Relaxed structures from a DFT study of S on As's site at the coherent twin boundary on (111) in GaAs (F-43m); a rotation twin

They can include metastable forms, forms that only their symmetry keeps from distorting, and reference structures, such as a clean host or a free molecule. Many lattices were held, and may come from another functional. Learned potentials proposed many of the starting structures, and made any amorphous part.

A periodic cell with the fault and a point defect at one site (119 As, 120 Ga and 1 S atoms, charge +1), relaxed in r2SCAN:
240
Lattice="12.0318 -6.9465 0 0 13.8931 0 0 0 32.7749" pbc="T T T"
As 6.013 -3.471 2.439
As 10.022 -3.49 2.432
S 0.001 0 2.445
As 3.999 0.013 2.432
As 8.022 0.001 2.441
As 2.012 3.456 2.432
As 6.021 3.476 2.439
As 10.045 3.478 2.432
As 0.001 6.942 2.439
As 4.012 6.947 2.441
As 8.035 6.96 2.432
As 1.989 10.424 2.432
Ga 8.013 -4.625 3.273
Ga 2.033 -1.173 3.275
Ga 6.011 -1.159 3.269
Ga 10.031 -1.161 3.269
Ga 0.001 2.348 3.275
Ga 4.021 2.321 3.274
Ga 8.024 2.322 3.269
Ga 2.003 5.785 3.269
Ga 6.023 5.788 3.269
Ga 10.002 5.774 3.274
Ga 0.001 9.252 3.273
Ga 4.01 9.268 3.269
As 8.017 -4.629 5.719
As 6.014 -1.154 5.716
As 10.024 -1.162 5.716
As 1.987 -1.147 5.714
As 0 2.294 5.714
As 4.015 2.318 5.719
As 8.025 2.315 5.716
As 2.008 5.785 5.716
As 6.018 5.792 5.716
As 10.045 5.799 5.714
As 0 9.256 5.719
As 4.006 9.261 5.716
Ga 4.011 -2.316 6.532
Ga 8.018 -2.314 6.548
Ga 6.019 1.16 6.548
Ga 10.027 1.154 6.547
Ga 0 4.631 6.532
Ga 4.014 4.632 6.548
Ga 8.022 4.631 6.532
Ga 2.005 8.1 6.548
Ga 6.013 8.106 6.548
Ga 10.016 -5.783 6.552
Ga 2.017 1.164 6.552
Ga 0 11.564 6.552
As 8.018 -2.316 9.009
As 2.005 1.157 9.012
As 6.016 1.158 9.009
As 10.026 1.154 9.009
As -0.001 4.624 8.999
As 4.012 4.63 9.009
As 8.026 4.633 8.999
As 12.031 4.629 9.012
As 2.003 8.101 9.009
As 6.013 8.105 9.009
As 10.025 8.104 9.012
As 4.004 11.579 8.998
Ga 12.03 -4.632 9.833
Ga 6.011 -1.158 9.829
Ga 10.026 -1.162 9.829
Ga 4.012 2.316 9.833
Ga 8.022 2.317 9.829
Ga 12.03 2.311 9.833
Ga 2.003 5.784 9.829
Ga 6.018 5.788 9.829
Ga 10.025 5.787 9.833
Ga 4.007 9.263 9.829
Ga 8.017 9.262 9.833
Ga 2.004 12.734 9.833
As 12.03 -4.632 12.282
As 6.013 -1.159 12.279
As 10.027 -1.159 12.279
As 4.009 2.315 12.282
As 8.02 2.316 12.279
As 12.03 2.315 12.282
As 2.003 5.787 12.279
As 6.016 5.787 12.279
As 10.025 5.788 12.282
As 4.009 9.263 12.279
As 8.02 9.261 12.282
As 2.004 12.734 12.282
Ga 10.025 -3.474 13.101
Ga 4.01 -0.001 13.101
Ga 8.02 -0.001 13.096
Ga 12.03 -0.001 13.101
Ga 2.004 3.473 13.101
Ga 6.015 3.473 13.101
Ga 10.025 3.472 13.101
Ga 4.009 6.946 13.096
Ga 8.019 6.946 13.101
Ga 12.03 6.946 13.101
Ga 2.004 10.418 13.101
Ga 6.014 10.419 13.101
As 6.015 -3.474 15.554
As 10.026 -3.473 15.554
As -0.001 0 15.554
As 4.01 0 15.554
As 8.02 0 15.551
As 2.004 3.473 15.554
As 6.015 3.473 15.554
As 10.025 3.473 15.554
As -0.001 6.946 15.554
As 4.01 6.946 15.551
As 8.02 6.946 15.554
As 2.005 10.42 15.554
Ga 10.025 -5.789 16.372
Ga 4.01 -2.316 16.372
Ga 8.02 -2.315 16.371
Ga 2.004 1.157 16.372
Ga 6.015 1.157 16.371
Ga 10.025 1.157 16.372
Ga -0.001 4.631 16.372
Ga 4.01 4.631 16.371
Ga 8.02 4.63 16.372
Ga 12.031 4.631 16.372
Ga 2.005 8.104 16.371
Ga 6.014 8.104 16.372
As 10.026 -5.789 18.827
As 4.011 -2.315 18.827
As 8.021 -2.315 18.827
As 2.005 1.158 18.827
As 6.016 1.157 18.827
As 10.026 1.158 18.827
As 0 4.631 18.827
As 4.01 4.632 18.827
As 8.021 4.631 18.827
As 2.006 8.105 18.827
As 6.016 8.104 18.827
As 0 11.578 18.827
Ga 8.02 -4.631 19.643
Ga 2.005 -1.158 19.643
Ga 6.015 -1.158 19.644
Ga 10.027 -1.157 19.644
Ga -0.001 2.316 19.643
Ga 4.01 2.316 19.643
Ga 8.02 2.316 19.644
Ga 2.004 5.789 19.644
Ga 6.015 5.788 19.644
Ga 10.026 5.789 19.643
Ga 0 9.262 19.643
Ga 4.011 9.263 19.644
As 8.023 -4.63 22.099
As 2.006 -1.157 22.099
As 6.017 -1.158 22.1
As 10.028 -1.157 22.1
As 0.001 2.316 22.099
As 4.011 2.316 22.099
As 8.021 2.317 22.1
As 2.005 5.79 22.101
As 6.017 5.789 22.101
As 10.027 5.79 22.099
As 0.001 9.264 22.099
As 4.012 9.264 22.1
Ga 6.018 -3.473 22.922
Ga 10.027 -3.473 22.92
Ga 0 0.001 22.918
Ga 4.011 0.001 22.92
Ga 8.022 0.001 22.919
Ga 2.006 3.474 22.92
Ga 6.015 3.473 22.922
Ga 10.027 3.474 22.92
Ga 0.001 6.949 22.922
Ga 4.011 6.947 22.919
Ga 8.022 6.947 22.92
Ga 2.006 10.421 22.92
As 6.022 -3.474 25.396
As 10.029 -3.471 25.394
As 0.002 0.001 25.391
As 4.012 0.001 25.393
As 8.023 0.001 25.391
As 2.006 3.475 25.394
As 6.014 3.473 25.396
As 10.027 3.475 25.393
As 4.012 6.948 25.391
As 8.023 6.947 25.393
As 0.002 6.952 25.396
As 2.008 10.421 25.393
Ga 8.028 -4.632 26.214
Ga 2.007 -1.156 26.207
Ga 6.019 -1.157 26.207
Ga 10.029 -1.154 26.207
Ga 0.002 2.316 26.207
Ga 4.008 2.315 26.214
Ga 8.022 2.317 26.207
Ga 2.007 5.792 26.207
Ga 6.017 5.79 26.207
Ga 10.029 5.791 26.207
Ga 0.002 9.269 26.213
Ga 4.014 9.263 26.207
As 8.029 -4.633 28.676
As 2.009 -1.157 28.668
As 6.02 -1.158 28.665
As 10.028 -1.154 28.665
As 0.002 2.319 28.668
As 4.007 2.313 28.676
As 8.021 2.316 28.665
As 2.007 5.792 28.665
As 6.016 5.789 28.665
As 10.027 5.789 28.668
As 0.002 9.27 28.676
As 4.015 9.262 28.665
Ga 10.039 -5.793 29.484
Ga 4.016 -2.316 29.475
Ga 8.026 -2.314 29.479
Ga 1.998 1.154 29.484
Ga 6.017 1.157 29.479
Ga 10.027 1.161 29.479
Ga 0.002 4.637 29.475
Ga 4.011 4.633 29.479
Ga 8.019 4.63 29.476
Ga 2.009 8.107 29.479
Ga 6.019 8.104 29.479
Ga 0.002 11.59 29.484
As 4.017 -2.318 31.936
As 8.022 -2.313 31.94
As 6.019 1.158 31.94
As 10.027 1.157 31.94
As 0.002 4.638 31.936
As 4.013 4.633 31.94
As 8.017 4.629 31.936
As 2.008 8.104 31.94
As 6.016 8.105 31.94
As 10.024 -5.786 31.962
As 2.01 1.161 31.962
As 0.002 11.574 31.962
Ga 0.002 0.001 32.729
Ga 6.021 -3.474 32.758
Ga 10.031 -3.46 32.751
Ga 4.021 -0.007 32.751
Ga 8.023 0.001 32.76
Ga 2.005 3.486 32.751
Ga 6.014 3.472 32.758
Ga 10.017 3.47 32.751
Ga 4.013 6.948 32.76
Ga 8.014 6.94 32.751
Ga 0.002 6.952 32.758
Ga 2.018 10.417 32.751

A periodic cell with the fault and a point defect at one site (119 As, 120 Ga and 1 S atoms, charge +1), relaxed in r2SCAN:
240
Lattice="12.0318 -6.9465 0 0 13.8931 0 0 0 32.7749" pbc="T T T"
As 6.015 -3.471 2.441
As 10.026 -3.471 2.439
As -0.001 0.002 2.439
As 4.01 0.002 2.44
As 8.021 0.002 2.443
As 2.005 3.475 2.439
As 6.015 3.475 2.44
As 10.026 3.475 2.439
As -0.001 6.949 2.44
As 4.01 6.949 2.443
As 8.021 6.948 2.439
As 2.005 10.422 2.439
Ga 8.021 -4.629 3.254
Ga 2.005 -1.156 3.253
Ga 6.015 -1.156 3.256
Ga 10.027 -1.156 3.255
Ga 0 2.318 3.252
Ga 4.01 2.318 3.254
Ga 8.021 2.319 3.255
Ga 2.004 5.791 3.255
Ga 6.016 5.79 3.255
Ga 10.026 5.791 3.253
Ga 0 9.265 3.254
Ga 4.01 9.265 3.255
As 8.021 -4.629 5.712
As 2.005 -1.156 5.711
As 6.013 -1.156 5.714
As 10.028 -1.158 5.714
As 0 2.317 5.711
As 4.01 2.317 5.712
As 8.022 2.319 5.714
As 2.004 5.789 5.714
As 6.018 5.79 5.714
As 10.027 5.791 5.711
As 0 9.264 5.712
As 4.01 9.266 5.714
Ga 10.028 -5.787 6.529
Ga 4.007 -2.312 6.537
Ga 8.02 -2.313 6.53
Ga 2.004 1.159 6.529
Ga 6.017 1.16 6.53
Ga 10.027 1.159 6.529
Ga 0 4.629 6.536
Ga 4.012 4.633 6.53
Ga 8.025 4.635 6.537
Ga 2.005 8.105 6.53
Ga 6.015 8.107 6.53
Ga 0 11.58 6.529
As 10.025 -5.788 9.006
As 4.005 -2.312 9.015
As 8.019 -2.314 9.003
As 2.007 1.159 9.006
As 6.018 1.159 9.003
As 10.026 1.156 9.003
As 0 4.624 9.014
As 4.013 4.632 9.003
As 8.027 4.635 9.015
As 2.005 8.102 9.003
As 6.014 8.106 9.003
As 0 11.576 9.006
Ga 8.017 -4.629 9.816
Ga 1.995 -1.152 9.824
Ga 6.015 -1.156 9.82
Ga 10.025 -1.16 9.82
Ga 0 2.304 9.824
Ga 4.014 2.318 9.817
Ga 8.023 2.315 9.82
Ga 2.006 5.787 9.82
Ga 6.017 5.791 9.82
Ga 10.036 5.794 9.824
Ga 0 9.257 9.817
Ga 4.008 9.261 9.82
As 8.017 -4.629 12.275
As 2.01 -1.162 12.3
As 6.019 -1.159 12.279
As 10.026 -1.157 12.278
As 0.001 2.319 12.3
As 4.016 2.317 12.275
As 8.021 2.313 12.279
As 2.007 5.789 12.278
As 6.015 5.788 12.279
As 10.023 5.785 12.299
As 0 9.255 12.275
As 4.012 9.259 12.279
Ga 6.013 -3.473 13.096
Ga 10.015 -3.47 13.089
Ga 4.02 0.006 13.089
Ga 8.021 -0.001 13.099
Ga 2.017 3.476 13.089
Ga 6.02 3.474 13.097
Ga 10.029 3.46 13.089
Ga 0 6.941 13.096
Ga 4.011 6.945 13.099
Ga 8.013 6.953 13.088
Ga 2.003 10.406 13.089
Ga 0 13.891 13.065
As 10.045 -3.479 15.545
As 3.999 -0.016 15.545
As 1.988 3.467 15.545
As 10.021 3.489 15.545
As 8.034 6.931 15.545
As 2.012 10.434 15.546
As 8.022 -0.002 15.555
As 6.012 3.469 15.553
As 0 6.949 15.553
As 4.011 6.944 15.555
As 6.021 10.415 15.553
S 0.001 13.891 15.555
Ga 10.002 -5.775 16.387
Ga 8.024 -2.323 16.383
Ga 2.032 1.171 16.387
Ga 6.01 1.156 16.383
Ga 10.031 1.16 16.383
Ga 0 4.64 16.388
Ga 4.009 4.623 16.383
Ga 8.012 4.623 16.388
Ga 2.002 8.106 16.383
Ga 6.023 8.103 16.383
Ga 0.001 11.544 16.387
Ga 4.021 11.569 16.388
As 8.026 -2.317 18.831
As 1.988 1.145 18.828
As 6.014 1.152 18.831
As 10.025 1.16 18.831
As 0.001 4.635 18.835
As 4.006 4.629 18.831
As 8.017 4.626 18.835
As 2.008 8.106 18.831
As 6.019 8.098 18.831
As 10.046 8.092 18.827
As 0.001 11.597 18.828
As 4.017 11.573 18.835
Ga 4.01 2.313 19.643
Ga 0 9.261 19.642
Ga 8.022 9.26 19.642
Ga 6.02 -1.162 19.657
Ga 10.027 -1.156 19.657
Ga 0 2.326 19.66
Ga 8.018 2.311 19.658
Ga 2.006 5.791 19.658
Ga 6.013 5.785 19.657
Ga 10.016 5.781 19.661
Ga 4.014 9.258 19.657
Ga 2.017 12.727 19.661
As 8.028 -4.635 22.094
As 2.006 -1.159 22.106
As 6.018 -1.16 22.104
As 10.027 -1.157 22.104
As 0.001 2.315 22.106
As 4.005 2.311 22.094
As 8.02 2.314 22.105
As 2.006 5.79 22.105
As 6.015 5.787 22.104
As 10.027 5.788 22.106
As 0.001 9.268 22.094
As 4.013 9.261 22.105
Ga 6.02 -3.476 22.926
Ga 10.026 -3.473 22.93
Ga 0 -0.001 22.932
Ga 4.013 -0.001 22.93
Ga 8.022 -0.001 22.932
Ga 2.006 3.474 22.93
Ga 6.012 3.47 22.926
Ga 10.025 3.471 22.93
Ga 4.011 6.946 22.932
Ga 8.02 6.945 22.93
Ga 0 6.951 22.926
Ga 2.007 10.418 22.93
As 6.018 -3.474 25.392
As 10.027 -3.474 25.394
As 0.001 0 25.395
As 4.011 0.001 25.394
As 8.022 0 25.396
As 2.006 3.473 25.394
As 6.015 3.473 25.392
As 10.027 3.473 25.394
As 0 6.949 25.392
As 4.011 6.947 25.396
As 8.022 6.947 25.394
As 2.005 10.42 25.394
Ga 8.022 -4.631 26.217
Ga 2.007 -1.157 26.216
Ga 6.017 -1.158 26.215
Ga 10.028 -1.157 26.215
Ga 0.001 2.316 26.216
Ga 4.011 2.316 26.217
Ga 8.021 2.316 26.215
Ga 2.005 5.79 26.215
Ga 6.017 5.789 26.215
Ga 10.027 5.789 26.216
Ga 0.001 9.263 26.217
Ga 4.012 9.263 26.215
As 8.021 -4.63 28.668
As 2.005 -1.157 28.668
As 6.016 -1.157 28.667
As 10.026 -1.157 28.667
As 0 2.316 28.668
As 4.011 2.316 28.668
As 8.021 2.317 28.667
As 2.005 5.789 28.667
As 6.016 5.79 28.667
As 10.026 5.789 28.668
As 0 9.263 28.668
As 4.01 9.263 28.667
Ga 10.027 -5.788 29.485
Ga 4.011 -2.315 29.486
Ga 8.021 -2.314 29.486
Ga 2.005 1.159 29.486
Ga 6.017 1.159 29.486
Ga 10.026 1.158 29.486
Ga 0 4.632 29.486
Ga 4.011 4.633 29.486
Ga 8.021 4.632 29.486
Ga 2.005 8.105 29.486
Ga 6.015 8.105 29.486
Ga 0 11.579 29.485
As 10.026 -5.787 31.941
As 4.01 -2.314 31.941
As 8.02 -2.314 31.941
As 2.005 1.159 31.941
As 6.016 1.159 31.941
As 10.026 1.159 31.941
As -0.001 4.633 31.941
As 4.01 4.633 31.941
As 8.021 4.633 31.941
As 2.005 8.106 31.941
As 6.015 8.106 31.941
As -0.001 11.579 31.94
Ga 6.016 -3.472 32.758
Ga 10.026 -3.471 32.757
Ga 0 0.002 32.757
Ga 4.011 0.002 32.757
Ga 8.021 0.002 32.759
Ga 2.005 3.475 32.757
Ga 6.016 3.475 32.758
Ga 10.026 3.475 32.757
Ga 0 6.948 32.758
Ga 4.01 6.949 32.759
Ga 8.021 6.949 32.757
Ga 2.005 10.422 32.757
